Relaxed structures from a DFT study of Ga on Al's site in Al (Fm-3m)

They can include metastable forms and reference structures, such as a clean host or a free molecule. Learned potentials proposed many of the starting structures, and made any amorphous part.

A periodic cell (Al215Ga), relaxed in r2SCAN:
216
Lattice="0 11.9864 11.9864 11.9864 0 11.9864 11.9864 11.9864 0" pbc="T T T"
Ga 0 0 0
Al 2.004 2.004 0
Al 3.996 3.996 0
Al 5.993 5.993 0
Al 7.99 7.99 0
Al 9.983 9.983 0
Al 2.004 0 2.004
Al 0 2.004 2.004
Al 3.996 1.999 1.999
Al 1.999 3.996 1.999
Al 5.993 3.995 1.998
Al 3.995 5.993 1.998
Al 7.991 5.993 1.998
Al 5.993 7.991 1.998
Al 9.987 7.99 1.999
Al 7.99 9.987 1.999
Al 11.986 9.983 2.004
Al 9.983 11.986 2.004
Al 3.996 0 3.996
Al 1.999 1.999 3.996
Al 5.993 1.998 3.995
Al 0 3.996 3.996
Al 3.996 3.996 3.996
Al 7.991 3.995 3.995
Al 1.998 5.993 3.995
Al 5.993 5.993 3.996
Al 9.989 5.993 3.995
Al 3.995 7.991 3.995
Al 7.99 7.99 3.996
Al 11.986 7.99 3.996
Al 5.993 9.989 3.995
Al 9.987 9.987 3.996
Al 13.985 9.987 3.996
Al 7.99 11.986 3.996
Al 11.986 11.986 3.992
Al 9.987 13.985 3.996
Al 5.993 0 5.993
Al 3.995 1.998 5.993
Al 7.991 1.998 5.993
Al 1.998 3.995 5.993
Al 5.993 3.996 5.993
Al 9.989 3.995 5.993
Al 0 5.993 5.993
Al 3.996 5.993 5.993
Al 7.991 5.993 5.993
Al 11.986 5.993 5.993
Al 1.998 7.991 5.993
Al 5.993 7.991 5.993
Al 9.989 7.991 5.993
Al 13.984 7.991 5.993
Al 3.995 9.989 5.993
Al 7.991 9.989 5.993
Al 11.986 9.989 5.993
Al 15.982 9.989 5.993
Al 5.993 11.986 5.993
Al 9.989 11.986 5.993
Al 13.984 11.986 5.993
Al 7.991 13.984 5.993
Al 11.986 13.984 5.993
Al 9.989 15.982 5.993
Al 7.99 0 7.99
Al 5.993 1.998 7.991
Al 9.987 1.999 7.99
Al 3.995 3.995 7.991
Al 7.99 3.996 7.99
Al 11.986 3.996 7.99
Al 1.998 5.993 7.991
Al 5.993 5.993 7.991
Al 9.989 5.993 7.991
Al 13.984 5.993 7.991
Al 0 7.99 7.99
Al 3.996 7.99 7.99
Al 7.991 7.991 7.991
Al 11.986 7.991 7.991
Al 15.982 7.991 7.991
Al 1.999 9.987 7.99
Al 5.993 9.989 7.991
Al 9.989 9.989 7.991
Al 13.984 9.989 7.991
Al 17.98 9.989 7.991
Al 3.996 11.986 7.99
Al 7.991 11.986 7.991
Al 11.986 11.986 7.99
Al 15.982 11.986 7.991
Al 5.993 13.984 7.991
Al 9.989 13.984 7.991
Al 13.984 13.984 7.991
Al 7.991 15.982 7.991
Al 11.986 15.982 7.991
Al 9.989 17.98 7.991
Al 9.983 0 9.983
Al 7.99 1.999 9.987
Al 11.986 2.004 9.983
Al 5.993 3.995 9.989
Al 9.987 3.996 9.987
Al 13.985 3.996 9.987
Al 3.995 5.993 9.989
Al 7.991 5.993 9.989
Al 11.986 5.993 9.989
Al 15.982 5.993 9.989
Al 1.999 7.99 9.987
Al 5.993 7.991 9.989
Al 9.989 7.991 9.989
Al 13.984 7.991 9.989
Al 17.98 7.991 9.989
Al 0 9.983 9.983
Al 3.996 9.987 9.987
Al 7.991 9.989 9.989
Al 11.986 9.989 9.989
Al 15.982 9.989 9.989
Al 19.976 9.987 9.987
Al 2.004 11.986 9.983
Al 5.993 11.986 9.989
Al 9.989 11.986 9.989
Al 13.984 11.986 9.989
Al 17.98 11.986 9.989
Al 3.996 13.985 9.987
Al 7.991 13.984 9.989
Al 11.986 13.984 9.989
Al 15.982 13.984 9.989
Al 5.993 15.982 9.989
Al 9.989 15.982 9.989
Al 13.984 15.982 9.989
Al 7.991 17.98 9.989
Al 11.986 17.98 9.989
Al 9.987 19.976 9.987
Al 9.983 2.004 11.986
Al 7.99 3.996 11.986
Al 11.986 3.992 11.986
Al 5.993 5.993 11.986
Al 9.989 5.993 11.986
Al 13.984 5.993 11.986
Al 3.996 7.99 11.986
Al 7.991 7.991 11.986
Al 11.986 7.99 11.986
Al 15.982 7.991 11.986
Al 2.004 9.983 11.986
Al 5.993 9.989 11.986
Al 9.989 9.989 11.986
Al 13.984 9.989 11.986
Al 17.98 9.989 11.986
Al 3.992 11.986 11.986
Al 7.99 11.986 11.986
Al 11.986 11.986 11.986
Al 15.983 11.986 11.986
Al 19.981 11.986 11.986
Al 5.993 13.984 11.986
Al 9.989 13.984 11.986
Al 13.984 13.984 11.986
Al 17.98 13.984 11.986
Al 7.991 15.982 11.986
Al 11.986 15.983 11.986
Al 15.982 15.982 11.986
Al 9.989 17.98 11.986
Al 13.984 17.98 11.986
Al 11.986 19.981 11.986
Al 9.987 3.996 13.985
Al 7.991 5.993 13.984
Al 11.986 5.993 13.984
Al 5.993 7.991 13.984
Al 9.989 7.991 13.984
Al 13.984 7.991 13.984
Al 3.996 9.987 13.985
Al 7.991 9.989 13.984
Al 11.986 9.989 13.984
Al 15.982 9.989 13.984
Al 5.993 11.986 13.984
Al 9.989 11.986 13.984
Al 13.984 11.986 13.984
Al 17.98 11.986 13.984
Al 7.991 13.984 13.984
Al 11.986 13.984 13.984
Al 15.982 13.984 13.984
Al 19.976 13.985 13.985
Al 9.989 15.982 13.984
Al 13.984 15.982 13.984
Al 17.98 15.982 13.984
Al 11.986 17.98 13.984
Al 15.982 17.98 13.984
Al 13.985 19.976 13.985
Al 9.989 5.993 15.982
Al 7.991 7.991 15.982
Al 11.986 7.991 15.982
Al 5.993 9.989 15.982
Al 9.989 9.989 15.982
Al 13.984 9.989 15.982
Al 7.991 11.986 15.982
Al 11.986 11.986 15.983
Al 15.982 11.986 15.982
Al 9.989 13.984 15.982
Al 13.984 13.984 15.982
Al 17.98 13.984 15.982
Al 11.986 15.982 15.982
Al 15.982 15.982 15.982
Al 19.977 15.982 15.982
Al 13.984 17.98 15.982
Al 17.98 17.98 15.982
Al 15.982 19.977 15.982
Al 9.989 7.991 17.98
Al 7.991 9.989 17.98
Al 11.986 9.989 17.98
Al 9.989 11.986 17.98
Al 13.984 11.986 17.98
Al 11.986 13.984 17.98
Al 15.982 13.984 17.98
Al 13.984 15.982 17.98
Al 17.98 15.982 17.98
Al 15.982 17.98 17.98
Al 19.977 17.98 17.98
Al 17.98 19.977 17.98
Al 9.987 9.987 19.976
Al 11.986 11.986 19.981
Al 13.985 13.985 19.976
Al 15.982 15.982 19.977
Al 17.98 17.98 19.977
Al 19.977 19.977 19.977
